Relaxed surfaces of MnV2O5 (Cmcm)

Miller indices refer to the conventional cell with roughly a = 3.7 Å, b = 10.3 Å, c = 11.1 Å. A slab's termination, or an adsorbate's site, needn't be the most stable one. Unless it was free, the lattice is the bulk crystal's, which may come from another functional.

A (011) slab (12 Mn, 60 O and 24 V atoms), relaxed in r2SCAN+rVV10:
96
Lattice="7.267 0 0 3.38 15.0875 0 0 0 27.0789" pbc="T T F"
O 3.476 13.387 7.318
O 7.117 13.535 7.269
O 3.497 10.935 8.548
O 7.127 10.93 8.563
V 3.478 12.719 8.738
V 7.111 12.842 8.682
Mn 5.354 10.283 9.04
Mn 8.907 10.262 9.013
O 5.322 5.244 9.075
O 1.833 5.252 9.133
O 9.045 8.234 9.105
O 5.332 8.255 9.114
O 8.96 12.706 9.35
V 7.228 4.682 9.356
O 5.261 12.689 9.353
V 3.627 4.734 9.518
O 7.206 3.019 9.715
O 3.515 3.113 9.924
V 1.746 6.939 10.106
V 5.374 6.964 10.113
O 3.481 14.202 10.183
O 7.11 14.23 10.195
O 7.182 6.369 10.419
Mn 7.354 1.338 10.622
O 3.567 6.338 10.563
Mn 3.701 1.317 10.659
V 5.294 13.869 10.867
V 8.932 13.885 10.86
O 9.037 10.31 11.044
O 5.335 10.323 11.068
O 5.531 0.707 11.348
O 1.882 0.684 11.369
O 1.744 7.568 11.987
O 5.396 7.574 11.988
O 5.308 13.072 12.297
O 8.927 13.077 12.283
V 9.014 9.492 12.447
V 5.369 9.492 12.463
Mn 7.208 6.906 12.746
O 7.345 1.909 12.843
O 7.332 4.857 12.833
Mn 3.57 6.915 12.773
O 3.704 1.89 12.859
O 3.673 4.85 12.868
O 3.556 9.193 13.115
O 7.196 9.22 13.087
V 1.886 1.275 13.229
V 5.533 1.291 13.21
V 7.324 3.577 13.85
V 3.678 3.562 13.869
O 5.394 10.72 13.991
O 9.035 10.747 13.964
O 5.537 0.002 14.211
O 1.866 2.944 14.236
O 5.506 2.962 14.22
O 5.258 15.083 14.246
Mn 5.382 13.034 14.333
Mn 9.021 13.025 14.306
V 3.577 10.448 14.632
V 7.221 10.448 14.616
O 3.664 6.863 14.795
O 7.282 6.868 14.782
O 3.58 12.372 15.091
O 7.195 12.366 15.09
O 3.68 4.145 15.731
O 7.328 4.168 15.709
O 3.554 9.63 16.034
O 7.255 9.617 16.011
V 3.659 6.055 16.219
V 7.296 6.071 16.212
Mn 5.509 3.535 16.42
Mn 1.857 3.515 16.457
O 9.023 13.602 16.516
O 5.409 13.571 16.66
O 1.842 5.738 16.896
O 5.481 5.71 16.884
V 3.578 13.001 16.973
V 7.217 12.976 16.966
O 5.696 1.74 17.155
O 2.004 1.834 17.364
V 5.583 0.119 17.561
V 1.982 0.171 17.722
O 3.63 7.234 17.729
O 7.329 7.251 17.726
O 3.49 14.688 17.946
Mn 7.236 9.657 18.039
O 3.546 11.705 17.974
O 7.258 11.685 17.965
O 7.268 14.696 18.004
Mn 3.683 9.678 18.066
V 1.846 7.221 18.341
V 5.479 7.098 18.397
O 5.464 9.01 18.516
O 9.094 9.005 18.531
O 5.474 6.405 19.81
O 1.848 6.553 19.761

A (023) slab (16 Mn, 80 O and 32 V atoms, net moment 1.1 μB), relaxed in r2SCAN+rVV10 with the first 52 atoms held:
128
Lattice="7.267 0 0 1.4365 18.8763 0 0 0 28.3278" pbc="T T F"
O 3.313 18.864 11.633
O 6.946 18.864 11.633
V 1.746 6.39 11.736
V 5.38 6.39 11.736
O 3.563 5.723 11.944
O 7.196 5.723 11.944
O 3.317 15.976 12.045
O 6.951 15.976 12.045
O 1.619 12.109 12.071
O 5.253 12.109 12.071
O 1.753 9.505 13.282
O 5.386 9.505 13.282
O 3.451 13.373 13.255
O 7.084 13.373 13.255
O 0.071 0.883 13.383
O 3.704 0.883 13.383
V 1.887 0.216 13.59
V 5.521 0.216 13.59
O 1.757 6.617 13.694
O 5.391 6.617 13.694
V 1.634 12.975 13.83
V 5.267 12.975 13.83
Mn 3.437 15.592 14.034
Mn 7.071 15.592 14.034
O 3.696 3.787 14.063
O 7.33 3.787 14.063
Mn 3.576 5.8 14.294
Mn 7.21 5.8 14.294
O 3.317 17.605 14.264
O 6.951 17.605 14.264
V 1.746 8.416 14.498
V 5.38 8.416 14.498
O 1.623 14.774 14.634
O 5.256 14.774 14.634
V 3.69 2.3 14.737
V 7.323 2.3 14.737
O 1.873 1.633 14.945
O 5.506 1.633 14.945
O 1.627 11.886 15.046
O 5.261 11.886 15.046
O 3.563 8.018 15.072
O 7.196 8.018 15.072
O 3.696 5.415 16.283
O 7.33 5.415 16.283
O 1.761 9.283 16.256
O 5.394 9.283 16.256
O 3.451 15.669 16.384
O 7.084 15.669 16.384
V 1.634 15.001 16.591
V 5.267 15.001 16.591
O 3.701 2.527 16.695
O 7.334 2.527 16.695
O 1.513 17.591 7.262
O 5.147 17.603 7.26
O 1.529 14.77 7.913
O 5.161 14.773 7.907
Mn 3.348 14.227 8.404
Mn 6.975 14.227 8.403
V 1.506 16.578 8.466
V 5.139 16.588 8.461
O 3.323 16.274 9.095
O 6.956 16.274 9.094
O 3.427 13.306 10.128
O 7.061 13.308 10.128
O 1.511 17.561 10.239
O 5.145 17.571 10.238
O 1.81 4.91 10.402
O 5.334 4.898 10.392
V 7.217 4.305 10.544
O 7.206 2.606 10.568
O 3.547 2.659 10.637
V 3.587 4.339 10.621
V 3.328 17.081 10.831
V 6.96 17.081 10.831
O 1.727 7.85 11.005
O 5.363 7.847 10.998
O 3.46 10.579 10.96
O 7.092 10.58 10.959
Mn 0.063 0.759 11.058
Mn 3.695 0.763 11.077
Mn 1.643 9.868 11.31
Mn 5.278 9.867 11.31
V 3.439 12.361 11.484
V 7.072 12.362 11.484
V 3.579 8.89 16.826
V 7.215 8.894 16.823
Mn 1.757 11.495 17.025
Mn 5.387 11.495 17.025
Mn 1.88 1.749 17.263
Mn 5.515 1.749 17.252
O 1.64 13.519 17.269
O 5.267 13.521 17.272
V 3.683 4.319 17.502
V 7.318 4.32 17.503
O 3.574 10.674 17.666
O 7.207 10.68 17.664
V 7.059 17.051 17.718
O 7.1 18.734 17.705
V 3.429 17.081 17.794
O 3.441 18.785 17.772
O 1.572 16.491 17.908
O 5.311 16.502 17.919
O 3.569 7.797 18.032
O 7.228 7.797 18.026
O 5.498 3.847 18.093
O 1.866 3.867 18.107
O 3.654 5.138 19.239
O 7.342 5.134 19.244
O 1.778 11.575 19.362
O 5.408 11.567 19.366
V 3.593 10.886 19.632
V 7.231 10.894 19.629
V 1.863 4.982 19.83
V 5.498 4.863 19.853
Mn 3.704 7.424 20.017
Mn 7.256 7.436 20.012
O 1.771 14.364 20.189
O 5.389 14.359 20.182
O 3.594 9.414 20.348
O 7.25 9.424 20.348
O 1.842 6.685 20.38
O 5.486 6.679 20.38
V 1.736 12.893 20.748
V 5.366 12.89 20.746
O 5.487 3.881 21.083
O 1.871 4.028 21.077
O 3.561 12.258 21.058
O 7.195 12.267 21.054

A (110) slab (8 Mn, 40 O and 16 V atoms), relaxed in r2SCAN+rVV10:
64
Lattice="5.4326 0 0 0 11.1663 0 0 0 26.7668" pbc="T T F"
O 3.897 2.792 7.231
O 3.465 6.323 7.549
O 3.465 10.426 7.549
V 3.136 1.105 7.757
V 3.136 4.479 7.757
Mn 2.27 8.375 7.998
O 1.611 1.398 8.286
O 1.611 4.185 8.286
O 0.784 7.019 8.289
O 0.784 9.731 8.289
Mn 0.163 2.792 8.628
V 4.745 6.634 8.911
V 4.745 10.115 8.911
O 4.389 0.91 9.143
O 4.389 4.673 9.143
O 3.865 8.375 9.255
O 5.389 2.792 10.72
O 4.826 6.422 10.881
O 4.826 10.328 10.881
V 4.482 1.082 11.076
V 4.482 4.501 11.076
Mn 3.6 8.375 11.33
O 3.008 1.41 11.696
O 3.008 4.173 11.696
O 2.15 7 11.728
O 2.15 9.75 11.728
Mn 1.564 2.792 12.041
V 0.671 6.66 12.332
V 0.671 10.09 12.332
O 0.338 0.85 12.496
O 0.338 4.733 12.496
O 5.199 8.375 12.666
O 1.302 2.792 14.103
O 0.73 6.433 14.272
O 0.73 10.316 14.272
V 0.397 1.076 14.436
V 0.397 4.507 14.436
Mn 4.937 8.375 14.727
O 4.351 1.416 15.04
O 4.351 4.167 15.04
O 3.493 6.993 15.074
O 3.493 9.756 15.074
Mn 2.901 2.792 15.438
V 2.019 6.665 15.693
V 2.019 10.084 15.693
O 1.675 0.838 15.887
O 1.675 4.745 15.887
O 1.111 8.375 16.048
O 2.635 2.792 17.513
O 2.111 6.494 17.626
O 2.111 10.256 17.626
V 1.756 1.051 17.857
V 1.756 4.532 17.857
Mn 0.903 8.375 18.139
O 0.284 1.436 18.479
O 0.284 4.148 18.479
O 4.889 6.98 18.485
O 4.889 9.769 18.485
Mn 4.231 2.792 18.77
V 3.364 6.689 19.012
V 3.364 10.06 19.012
O 3.035 0.739 19.219
O 3.035 4.844 19.219
O 2.603 8.375 19.539

A (111) slab (16 Mn, 80 O and 32 V atoms), relaxed in r2SCAN+rVV10:
128
Lattice="10.6944 0 0 4.1988 11.6863 0 0 0 26.826" pbc="T T F"
O 5.025 6.935 7.245
O 10.372 6.935 7.245
O 3.176 4.616 7.323
O 8.523 4.616 7.323
Mn 6.242 8.48 7.521
Mn 11.59 8.48 7.521
O 7.349 10.208 7.593
O 12.697 10.208 7.593
V 3.629 6.204 7.859
V 8.976 6.204 7.859
O 3.77 1.935 8.295
O 9.117 1.935 8.295
O 4.752 9.492 8.295
O 10.099 9.492 8.295
V 2.944 0.319 8.355
V 8.292 0.319 8.355
O 7.831 7.682 8.534
O 13.178 7.682 8.534
O 1.356 0.464 8.794
O 6.703 0.464 8.794
V 8.574 9.532 8.87
V 13.921 9.532 8.87
V 3.08 3.642 8.975
V 8.427 3.641 8.975
O 1.537 3.221 9.31
O 6.884 3.221 9.31
Mn 5.453 1.752 9.63
Mn 10.801 1.752 9.63
O 3.556 5.503 9.607
O 8.904 5.503 9.606
O 8.228 11.261 9.674
O 13.575 11.261 9.674
O 4.269 3.314 10.579
O 9.616 3.314 10.579
Mn 7.509 7.125 10.575
Mn 12.856 7.125 10.575
O 6.238 5.582 10.85
O 11.585 5.582 10.85
O 8.606 9.083 10.797
O 13.953 9.083 10.797
V 4.682 5.163 11.131
V 10.029 5.163 11.131
O 6.009 8.275 11.377
O 11.356 8.275 11.376
V 8.372 10.906 11.544
V 13.72 10.906 11.544
O 5.11 0.973 11.601
O 10.457 0.973 11.601
O 3.699 6.664 11.917
O 9.046 6.664 11.917
V 4.548 8.428 12.09
V 9.895 8.428 12.09
O 6.936 11.045 12.302
O 12.283 11.045 12.302
V 4.185 2.508 12.38
V 9.532 2.508 12.38
O 2.634 2.083 12.667
O 7.981 2.083 12.667
O 4.297 10.232 12.823
O 9.644 10.232 12.823
O 4.58 4.351 12.885
O 9.927 4.351 12.885
Mn 1.282 0.583 12.969
Mn 6.629 0.583 12.969
O 5.361 2.25 13.941
O 10.708 2.25 13.941
Mn 3.311 6.019 13.857
Mn 8.659 6.019 13.857
O 4.495 8.056 14.003
O 9.842 8.056 14.003
O 1.959 4.519 14.159
O 7.307 4.519 14.159
V 5.756 4.094 14.446
V 11.103 4.094 14.446
O 7.204 7.243 14.524
O 12.551 7.243 14.524
V 4.244 9.86 14.736
V 9.592 9.86 14.736
O 5.094 11.624 14.909
O 10.441 11.624 14.909
O 4.831 5.628 15.225
O 10.178 5.628 15.225
V 5.767 7.382 15.282
V 11.114 7.382 15.282
O 8.131 10.013 15.449
O 13.478 10.013 15.449
V 5.259 1.439 15.695
V 10.606 1.439 15.695
O 3.703 1.02 15.976
O 9.05 1.02 15.976
O 5.533 9.205 16.029
O 10.881 9.205 16.029
O 5.672 3.288 16.247
O 11.019 3.288 16.247
Mn 6.631 11.163 16.251
Mn 11.978 11.163 16.251
O 1.037 1.099 17.219
O 6.384 1.099 17.219
Mn 4.487 4.85 17.196
Mn 9.834 4.85 17.196
O 5.911 7.027 17.152
O 11.259 7.027 17.152
O 3.057 3.381 17.516
O 8.404 3.381 17.516
V 1.513 2.96 17.851
V 6.86 2.96 17.851
O 3.238 6.138 18.032
O 8.585 6.138 18.032
V 5.566 8.756 17.956
V 10.913 8.756 17.956
O 6.309 10.606 18.292
O 11.656 10.606 18.292
O 6.171 4.666 18.531
O 11.518 4.666 18.531
V 6.996 6.283 18.471
V 12.343 6.283 18.471
O 4.041 8.797 18.531
O 9.388 8.796 18.531
V 0.964 0.398 18.967
V 6.311 0.398 18.967
O 6.79 8.081 19.233
O 12.137 8.081 19.233
Mn 7.897 9.808 19.305
Mn 13.244 9.808 19.305
O 1.418 1.985 19.503
O 6.765 1.985 19.503
O 9.115 11.353 19.581
O 14.462 11.353 19.581

A (100) slab (24 Mn, 120 O and 48 V atoms), relaxed in r2SCAN+rVV10:
192
Lattice="11.1663 0 0 0 20.2988 0 0 0 23.744" pbc="T T F"
O 8.375 3.025 7.177
O 2.792 7.432 7.177
O 8.375 13.174 7.177
O 2.792 17.581 7.176
O 6.355 7.964 7.331
O 10.394 7.964 7.331
O 1.433 9.912 7.313
O 4.15 9.912 7.313
O 6.356 18.114 7.331
O 10.394 18.114 7.331
O 1.433 20.061 7.313
O 4.15 20.061 7.313
O 7.011 0.531 7.364
O 9.739 0.531 7.364
Mn 2.792 1.301 7.402
V 6.709 2.14 7.43
V 10.04 2.14 7.43
O 0.757 2.486 7.375
O 4.826 2.486 7.375
V 1.112 8.31 7.422
V 4.471 8.31 7.422
Mn 8.375 9.132 7.383
O 7.011 10.68 7.364
O 9.739 10.68 7.364
Mn 2.792 11.45 7.402
V 6.709 12.289 7.431
V 10.04 12.289 7.431
O 0.757 12.636 7.375
O 4.826 12.636 7.375
V 1.112 18.46 7.422
V 4.471 18.46 7.422
Mn 8.375 19.282 7.383
O 1.399 4.836 9.03
O 4.184 4.836 9.03
O 1.399 14.986 9.03
O 4.184 14.986 9.03
O 2.792 2.307 9.142
V 1.039 3.233 9.089
V 4.544 3.233 9.089
Mn 8.375 4.2 9.097
O 6.986 5.671 9.064
O 9.763 5.671 9.064
Mn 2.792 6.308 9.096
V 6.618 7.273 9.076
V 10.132 7.273 9.076
O 2.792 12.456 9.142
V 1.039 13.382 9.089
V 4.544 13.382 9.089
Mn 8.375 14.35 9.097
O 6.986 15.821 9.063
O 9.763 15.821 9.063
Mn 2.792 16.458 9.096
V 6.618 17.422 9.076
V 10.131 17.422 9.076
O 6.504 2.838 9.164
O 10.245 2.838 9.164
O 0.918 7.667 9.176
O 4.665 7.667 9.176
O 8.375 8.194 9.154
O 6.504 12.988 9.164
O 10.245 12.988 9.164
O 0.918 17.816 9.175
O 4.665 17.816 9.175
O 8.375 18.344 9.153
Mn 2.792 1.269 10.947
O 0.83 2.586 10.941
O 4.753 2.586 10.941
O 6.412 7.95 10.922
O 10.338 7.95 10.922
Mn 8.375 9.266 10.932
Mn 2.792 11.418 10.947
O 0.83 12.736 10.941
O 4.753 12.736 10.941
O 6.412 18.099 10.921
O 10.338 18.099 10.921
Mn 8.375 19.416 10.932
O 7.004 0.619 11.029
O 9.745 0.619 11.029
V 6.674 2.218 11.004
V 10.075 2.218 11.004
O 8.375 3.212 10.984
O 2.792 7.328 10.988
V 1.089 8.317 11.006
V 4.494 8.317 11.006
O 1.42 9.916 10.983
O 4.163 9.916 10.983
O 7.004 10.768 11.029
O 9.745 10.768 11.029
V 6.674 12.367 11.004
V 10.075 12.367 11.004
O 8.375 13.361 10.984
O 2.792 17.477 10.987
V 1.089 18.467 11.006
V 4.494 18.467 11.006
O 1.42 20.066 10.983
O 4.164 20.066 10.983
V 1.091 3.265 12.74
V 4.492 3.265 12.74
O 1.421 4.864 12.715
O 4.162 4.864 12.715
V 6.672 7.315 12.738
V 10.077 7.315 12.738
V 1.091 13.415 12.74
V 4.492 13.415 12.74
O 1.421 15.014 12.715
O 4.162 15.014 12.715
V 6.672 17.465 12.738
V 10.077 17.465 12.738
O 2.792 2.271 12.76
O 6.413 2.897 12.803
O 10.337 2.897 12.803
Mn 8.375 4.214 12.797
O 7.003 5.716 12.761
O 9.747 5.716 12.761
Mn 2.792 6.366 12.812
O 0.829 7.682 12.823
O 4.754 7.682 12.823
O 8.375 8.304 12.757
O 2.792 12.42 12.76
O 6.413 13.046 12.803
O 10.337 13.046 12.803
Mn 8.375 14.364 12.797
O 7.003 15.865 12.761
O 9.747 15.865 12.761
Mn 2.792 16.515 12.812
O 0.829 17.832 12.822
O 4.755 17.832 12.822
O 8.375 18.454 12.756
Mn 2.792 1.283 14.647
O 0.921 2.645 14.58
O 4.662 2.645 14.58
O 8.375 3.177 14.602
O 2.792 7.438 14.591
O 6.501 7.965 14.569
O 10.248 7.965 14.569
Mn 8.375 9.324 14.648
Mn 2.792 11.432 14.647
O 0.921 12.794 14.58
O 4.662 12.794 14.58
O 8.375 13.326 14.602
O 2.792 17.588 14.59
O 6.501 18.115 14.568
O 10.248 18.115 14.568
Mn 8.375 19.474 14.648
O 6.982 0.647 14.714
O 9.767 0.647 14.714
V 6.622 2.25 14.655
V 10.127 2.25 14.655
V 1.035 8.36 14.668
V 4.548 8.36 14.668
O 1.403 9.961 14.681
O 4.18 9.961 14.681
O 6.982 10.796 14.714
O 9.767 10.796 14.714
V 6.622 12.4 14.655
V 10.128 12.4 14.655
V 1.035 18.509 14.668
V 4.548 18.509 14.668
O 1.403 20.11 14.68
O 4.18 20.11 14.68
V 1.126 3.343 16.314
V 4.457 3.343 16.314
Mn 8.375 4.182 16.342
V 6.695 7.322 16.322
V 10.055 7.322 16.322
V 1.126 13.492 16.314
V 4.457 13.492 16.314
Mn 8.375 14.332 16.342
V 6.695 17.472 16.322
V 10.054 17.472 16.322
O 6.34 2.997 16.369
O 10.409 2.997 16.369
O 1.428 4.952 16.38
O 4.156 4.952 16.38
O 7.016 5.721 16.431
O 9.733 5.721 16.431
Mn 2.792 6.5 16.361
O 0.772 7.668 16.413
O 4.811 7.668 16.413
O 6.341 13.146 16.369
O 10.409 13.146 16.369
O 1.428 15.102 16.38
O 4.156 15.102 16.38
O 7.016 15.87 16.431
O 9.733 15.87 16.431
Mn 2.792 16.65 16.361
O 0.772 17.817 16.413
O 4.811 17.817 16.413
O 2.792 2.458 16.567
O 8.375 8.201 16.568
O 2.792 12.608 16.567
O 8.375 18.35 16.567

A (023) slab (16 Mn, 80 O and 32 V atoms), relaxed in r2SCAN+rVV10:
128
Lattice="7.267 0 0 1.4365 18.8763 0 0 0 25.38" pbc="T T F"
O 3.474 6.632 7.242
O 7.121 6.789 7.214
O 1.525 10.984 7.258
O 5.156 11 7.257
O 3.254 17.147 7.447
O 6.742 17.146 7.434
O 1.355 14.852 7.561
V 1.374 16.554 7.565
O 4.967 14.901 7.707
V 5.019 16.581 7.739
V 3.443 10.608 7.814
V 7.079 10.608 7.815
O 1.751 1.208 8.016
O 5.335 1.219 8.023
O 3.495 3.967 7.959
O 7.121 3.961 7.967
Mn 1.492 13.049 8.187
Mn 5.123 13.033 8.21
Mn 1.635 3.228 8.315
Mn 5.351 3.231 8.339
V 3.477 5.682 8.498
V 7.109 5.814 8.459
V 3.172 18.623 8.749
O 3.285 12.256 8.765
O 6.924 12.262 8.762
V 6.805 18.638 8.763
O 3.343 9.431 8.945
O 8.615 17.984 8.942
O 6.964 9.448 8.961
O 1.689 5.533 9.084
O 5.261 5.526 9.083
O 4.991 17.951 9.08
O 3.477 6.785 10.216
O 7.11 6.808 10.231
O 1.769 2.863 10.309
O 5.337 2.867 10.332
O 1.5 13.145 10.467
O 5.133 13.137 10.471
V 3.319 12.463 10.711
V 6.959 12.465 10.71
O 3.169 18.866 10.707
O 6.832 18.865 10.715
V 1.658 6.393 10.807
V 5.294 6.387 10.808
Mn 3.454 8.949 10.917
Mn 7.081 8.948 10.926
O 1.488 16.021 11.061
O 5.114 16.016 11.081
O 3.313 10.943 11.31
O 6.959 10.947 11.313
Mn 8.639 18.052 11.337
Mn 5 18.064 11.36
V 1.745 1.79 11.528
V 5.369 1.783 11.542
O 1.644 8.204 11.605
O 5.264 8.196 11.61
V 1.485 14.57 11.819
V 5.115 14.561 11.827
O 3.297 13.904 12.015
O 6.935 13.908 12.019
O 3.554 1.366 12.121
O 7.196 1.399 12.104
O 1.654 5.328 12.05
O 5.303 5.33 12.059
O 1.769 2.724 13.259
O 5.394 2.691 13.276
O 1.457 17.636 13.321
O 5.106 17.638 13.33
O 3.463 9.063 13.365
O 7.092 9.058 13.361
V 1.645 8.405 13.553
V 5.275 8.396 13.561
V 7.221 2.307 13.838
O 1.496 14.77 13.77
O 5.116 14.762 13.775
V 3.578 2.301 13.852
Mn 1.76 4.903 14.02
Mn 5.388 4.915 14.043
O 3.447 12.024 14.07
O 7.068 12.019 14.067
O 5.272 6.945 14.319
O 1.646 6.95 14.299
Mn 3.306 14.018 14.463
Mn 6.946 14.019 14.454
V 1.466 16.58 14.572
V 5.102 16.573 14.573
O 3.591 4.101 14.673
O 7.195 4.101 14.665
V 3.441 10.504 14.669
V 7.068 10.501 14.67
O 1.627 9.83 14.909
O 5.26 9.821 14.913
O 7.253 1.223 15.048
O 3.554 1.227 15.071
O 6.917 16.158 15.149
O 3.283 16.181 15.164
O 1.769 5.015 16.3
O 1.499 17.441 16.297
O 5.071 17.434 16.296
O 5.412 4.983 16.438
O 3.417 13.535 16.435
O 7.063 13.518 16.419
V 3.588 4.344 16.631
V 7.222 4.328 16.617
O 3.475 10.711 16.615
O 7.103 10.705 16.618
V 6.918 17.153 16.921
V 3.283 17.285 16.882
Mn 7.239 0.859 17.041
Mn 3.689 0.862 17.065
Mn 1.637 9.934 17.17
Mn 5.268 9.918 17.193
O 1.828 0.123 17.421
O 5.47 0.129 17.413
O 3.572 2.882 17.364
O 7.256 2.872 17.357
V 1.741 6.386 17.641
V 3.317 12.358 17.566
V 6.948 12.359 17.565
O 1.793 8.065 17.673
V 5.386 6.413 17.815
O 5.405 8.115 17.819
O 3.506 5.82 17.933
O 7.285 5.821 17.946
O 1.604 11.967 18.123
O 5.235 11.983 18.122
O 3.286 16.334 18.138
O 6.906 16.178 18.166

A (100) slab (24 Mn, 120 O and 48 V atoms), relaxed in r2SCAN+rVV10:
192
Lattice="11.1663 0 0 0 20.2988 0 0 0 25.5602" pbc="T T F"
O 2.792 7.343 7.194
O 8.375 13.098 7.207
O 6.363 7.876 7.31
O 10.386 7.876 7.31
O 1.438 9.83 7.284
O 4.145 9.83 7.284
V 1.086 8.237 7.406
V 4.497 8.237 7.406
Mn 8.375 9.048 7.367
O 7.012 10.597 7.351
O 9.738 10.597 7.351
Mn 2.792 11.37 7.395
V 6.693 12.202 7.432
V 10.056 12.202 7.432
O 0.764 12.558 7.373
O 4.819 12.558 7.373
O 2.792 2.341 8.963
O 7.031 5.606 9.047
O 9.718 5.606 9.047
O 1.442 14.885 9.026
O 4.141 14.885 9.026
O 8.375 18.159 8.976
Mn 2.792 6.29 9.094
V 6.634 7.192 9.074
V 10.116 7.192 9.074
O 8.375 8.136 9.149
O 2.792 12.35 9.149
V 1.052 13.294 9.103
V 4.531 13.294 9.103
Mn 8.375 14.215 9.121
O 6.369 2.874 9.152
O 10.38 2.874 9.152
V 1.102 3.198 9.22
V 4.481 3.198 9.22
Mn 8.375 4.049 9.17
O 1.391 4.811 9.156
O 4.192 4.811 9.156
O 0.904 7.606 9.162
O 4.679 7.606 9.162
O 6.489 12.875 9.171
O 10.26 12.875 9.171
O 6.966 15.678 9.209
O 9.783 15.678 9.209
Mn 2.792 16.413 9.212
V 6.7 17.301 9.246
V 10.049 17.301 9.246
O 0.763 17.63 9.209
O 4.82 17.63 9.209
O 1.403 19.99 10.839
O 4.18 19.99 10.839
O 6.992 0.56 10.852
O 9.757 0.56 10.852
Mn 2.792 1.16 10.869
V 6.629 2.161 10.89
V 10.121 2.161 10.89
O 6.422 7.851 10.931
O 10.328 7.851 10.931
V 1.046 18.387 10.92
V 4.537 18.387 10.92
Mn 8.375 19.388 10.892
O 0.911 2.519 10.957
O 4.672 2.519 10.957
O 8.375 3.101 10.965
O 2.792 7.276 10.972
V 1.08 8.251 10.984
V 4.503 8.251 10.984
Mn 8.375 9.171 10.952
O 1.415 9.85 10.974
O 4.168 9.85 10.974
Mn 2.792 11.357 10.984
V 6.663 12.271 11.006
V 10.086 12.271 11.006
O 0.841 12.668 10.968
O 4.742 12.668 10.968
O 8.375 13.247 10.984
O 2.792 17.449 10.964
O 6.502 18.033 10.964
O 10.248 18.033 10.964
O 6.998 10.673 11.054
O 9.751 10.673 11.054
O 2.792 2.145 12.771
O 6.393 2.794 12.76
O 10.356 2.794 12.76
V 1.104 3.162 12.77
V 4.479 3.162 12.77
Mn 8.375 4.103 12.771
O 1.421 4.764 12.752
O 4.162 4.764 12.752
O 7.004 5.621 12.803
O 9.745 5.621 12.803
Mn 2.792 6.257 12.784
V 6.662 7.216 12.77
V 10.087 7.216 12.77
O 0.845 7.577 12.779
O 4.738 7.577 12.779
O 8.375 8.187 12.77
O 2.792 12.388 12.788
O 6.428 12.998 12.779
O 10.321 12.998 12.779
V 1.079 13.359 12.787
V 4.504 13.359 12.787
Mn 8.375 14.317 12.774
O 1.421 14.954 12.754
O 4.162 14.954 12.754
O 7.004 15.81 12.805
O 9.745 15.81 12.805
Mn 2.792 16.472 12.786
V 6.687 17.413 12.786
V 10.062 17.413 12.786
O 0.81 17.781 12.796
O 4.773 17.781 12.796
O 8.375 18.43 12.786
O 1.415 9.902 14.504
O 4.168 9.902 14.504
V 6.629 2.188 14.636
V 10.12 2.188 14.636
O 0.918 2.541 14.593
O 4.665 2.541 14.593
O 8.375 3.126 14.593
O 2.792 7.328 14.573
O 6.424 7.907 14.59
O 10.325 7.907 14.59
V 1.08 8.304 14.552
V 4.503 8.304 14.552
Mn 8.375 9.218 14.574
O 6.999 10.725 14.584
O 9.751 10.725 14.584
Mn 2.792 11.404 14.606
V 6.663 12.323 14.574
V 10.086 12.323 14.574
O 0.839 12.723 14.627
O 4.744 12.723 14.627
O 8.375 13.298 14.585
O 2.792 17.474 14.592
O 6.494 18.056 14.599
O 10.255 18.056 14.599
O 6.987 0.585 14.717
O 9.763 0.585 14.717
Mn 2.792 1.186 14.664
V 1.045 18.414 14.666
V 4.538 18.414 14.666
Mn 8.375 19.415 14.687
O 1.409 20.015 14.705
O 4.174 20.015 14.705
O 6.346 2.945 16.348
O 10.403 2.945 16.348
V 1.117 3.274 16.31
V 4.466 3.274 16.31
Mn 8.375 4.162 16.345
O 1.383 4.897 16.348
O 4.2 4.897 16.348
V 6.685 17.377 16.337
V 10.064 17.377 16.337
Mn 2.792 6.359 16.436
O 0.906 7.699 16.387
O 4.677 7.699 16.387
O 8.375 8.225 16.409
O 2.792 12.439 16.409
O 6.488 12.968 16.395
O 10.262 12.968 16.395
O 6.974 15.764 16.401
O 9.775 15.764 16.401
Mn 2.792 16.526 16.387
O 0.786 17.7 16.405
O 4.797 17.7 16.405
O 7.025 5.69 16.532
O 9.724 5.69 16.532
V 6.635 7.28 16.455
V 10.114 7.28 16.455
V 1.051 13.383 16.483
V 4.532 13.383 16.483
Mn 8.375 14.284 16.463
O 1.448 14.969 16.511
O 4.135 14.969 16.511
O 2.792 2.416 16.58
O 8.375 18.234 16.594
V 1.11 8.373 18.126
V 4.473 8.373 18.126
O 6.347 8.017 18.184
O 10.402 8.017 18.184
Mn 8.375 9.205 18.163
O 1.429 9.978 18.207
O 4.155 9.978 18.207
Mn 2.792 11.526 18.191
V 6.669 12.338 18.152
V 10.08 12.338 18.152
O 0.78 12.699 18.248
O 4.803 12.699 18.248
O 7.021 10.745 18.274
O 9.728 10.745 18.274
O 2.792 7.477 18.35
O 8.375 13.232 18.363

A (001) slab (4 Mn, 20 O and 8 V atoms), relaxed in r2SCAN+rVV10 with the first 12 atoms held:
32
Lattice="5.4326 0 0 2.5997 6.7861 0 0 0 24.3499" pbc="T T F"
O 3.545 2.609 10.923
O 4.845 6.002 10.923
V 3.512 0.676 11.15
V 4.811 4.069 11.15
O 5.001 0.098 11.487
O 6.301 3.491 11.487
O 2.598 1.014 12.863
Mn 2.3 3.071 12.863
O 3.897 4.407 12.863
Mn 3.6 6.464 12.863
O 5.001 0.098 14.24
O 6.301 3.491 14.24
O 4.36 2.31 7.401
O 5.659 5.703 7.401
Mn 4.346 0.369 7.473
Mn 5.645 3.763 7.473
O 1.842 3.25 8.409
O 3.142 6.643 8.409
V 3.294 2.689 8.937
V 4.594 6.082 8.937
O 3.205 0.779 9.24
O 4.505 4.172 9.24
V 3.517 0.677 14.588
V 4.817 4.07 14.588
O 3.51 2.623 14.79
O 4.81 6.016 14.79
O 3.306 0.721 16.538
O 4.606 4.113 16.538
V 3.354 2.639 16.706
V 4.653 6.032 16.706
O 1.972 3.199 17.219
O 3.272 6.592 17.219
